Relaxed structures from a DFT study of these cases, among others:
- the reaction Al* + F* + H2(g) → AlH* + HF(g) at a top Al atom (originally bonded to 5 F) on α-AlF3(11-20)
- the reaction AlH* + 2 F* → Al vacancy + AlHF2(g) at a top Al atom (originally bonded to 5 F) on α-AlF3(11-20)
- the reaction Al* + 3 F* → Al vacancy + AlF3(g) at a top Al atom (originally bonded to 5 F) on α-AlF3(11-20)
- the reaction Al* + 3 F* + H2(g) → Al vacancy + AlHF2(g) + HF(g) at a top Al atom (originally bonded to 5 F) on α-AlF3(11-20)
- the vacancy left by removing a top Al atom (originally bonded to 5 F) and 3 F on α-AlF3(11-20)
- the etch reaction AlF3(s) + H2(g) → AlHF2(g) + HF(g) of bulk AlF3 (R-3c)
- gaseous AlHF2
- the reaction Al* + F* + SiH4(g) → AlH* + SiH3F(g) at a top Al atom (originally bonded to 5 F) on α-AlF3(11-20)

They can include metastable forms and reference structures, such as a clean host or a free molecule. Learned potentials proposed many of the starting structures, and made any amorphous part.

A slab (Al32F95H), relaxed in r2SCAN+rVV10 with the first 20 atoms held:
128
Lattice="11.8504 0 0 4.3882 11.694 0 0 0 30" pbc="T T F"
F 0.965 1.328 6.005
F 8.915 1.521 6.021
F 5.028 4.251 6.005
F 12.96 4.435 6.013
F 9.062 7.156 6.022
F 5.164 7.356 6.008
F 13.143 10.1 6.006
F 9.213 10.267 6
F 6.961 2.878 6.901
F 11.018 5.801 6.902
F 15.077 8.724 6.902
F 7.287 11.648 6.902
Al 1.901 1.391 7.354
Al 7.961 1.445 7.357
Al 5.964 4.315 7.354
Al 12.016 4.366 7.356
Al 10.017 7.234 7.358
Al 4.225 7.288 7.354
Al 8.283 10.21 7.353
Al 14.081 10.161 7.354
F 12.882 2.877 7.973
F 5.094 5.801 7.972
F 9.153 8.725 7.973
F 13.212 11.648 7.974
F 6.493 0.764 8.124
F 3.364 2.07 8.131
F 10.552 3.687 8.13
F 7.428 4.994 8.125
F 2.764 6.612 8.138
F 11.484 7.916 8.125
F 6.82 9.534 8.136
F 15.544 10.839 8.132
F 1.314 0.501 8.758
F 8.543 2.333 8.762
F 5.374 3.424 8.755
F 12.604 5.255 8.758
F 9.435 6.347 8.763
F 4.809 8.178 8.76
F 13.492 9.27 8.755
F 8.874 11.103 8.753
F 10.854 1.415 9.237
F 3.065 4.341 9.238
F 7.12 7.264 9.239
F 11.183 10.187 9.23
Al 3.951 2.851 9.665
Al 9.971 2.908 9.666
Al 8.008 5.773 9.663
Al 14.026 5.829 9.67
Al 6.231 8.749 9.672
Al 12.067 8.697 9.663
Al 16.129 11.621 9.667
Al 10.299 11.676 9.66
F 4.931 1.416 10.119
F 8.988 4.34 10.124
F 13.045 7.264 10.123
F 5.257 10.187 10.127
F 7.321 0.605 10.566
F 2.547 2.226 10.58
F 11.378 3.529 10.575
F 6.596 5.149 10.563
F 3.573 6.449 10.597
F 10.656 8.073 10.564
F 7.638 9.376 10.58
F 14.727 10.988 10.579
F 12.691 9.537 11.149
F 9.673 10.839 11.147
F 0.516 0.765 11.155
F 9.352 2.07 11.153
F 4.575 3.685 11.153
F 13.404 4.992 11.153
F 8.626 6.612 11.151
F 5.599 7.916 11.162
F 6.966 2.879 11.583
F 11.012 5.797 11.593
F 15.065 8.712 11.632
F 7.289 11.651 11.61
Al 1.922 1.392 12.066
Al 7.941 1.447 12.052
Al 5.987 4.31 12.052
Al 11.999 4.371 12.064
Al 10.038 7.233 12.053
Al 4.197 7.278 12.086
Al 8.27 10.214 12.06
Al 14.095 10.159 12.066
F 12.885 2.88 12.496
F 5.107 5.797 12.498
F 9.155 8.724 12.487
F 13.215 11.655 12.487
F 7.422 4.887 12.941
F 11.469 7.808 12.943
F 6.512 0.878 12.951
F 3.342 1.96 12.988
F 10.571 3.794 12.968
F 2.803 6.7 13.036
F 6.849 9.645 12.979
F 15.52 10.733 12.977
F 1.334 0.614 13.602
F 8.517 2.232 13.592
F 5.425 3.517 13.588
F 12.579 5.153 13.592
F 9.46 6.451 13.592
F 4.8 8.063 13.617
F 13.504 9.397 13.602
F 8.853 10.993 13.596
F 7.145 7.276 13.748
F 11.183 10.194 13.705
F 10.845 1.414 13.76
F 3.099 4.338 13.781
Al 3.962 2.852 14.377
Al 9.981 2.908 14.37
Al 7.987 5.773 14.353
Al 14.018 5.807 14.449
Al 12.028 8.708 14.35
Al 6.26 8.752 14.375
Al 16.112 11.627 14.375
Al 10.327 11.67 14.352
F 4.952 1.404 14.82
F 8.985 4.346 14.828
F 13.029 7.305 14.83
F 5.265 10.19 14.824
F 6.899 0.024 15.687
F 10.92 2.976 15.717
F 6.981 5.667 15.654
F 11.024 8.64 15.654
F 15.204 11.574 15.743
F 3.102 2.815 15.777
H 2.841 5.744 15.849
F 7.15 8.773 15.757
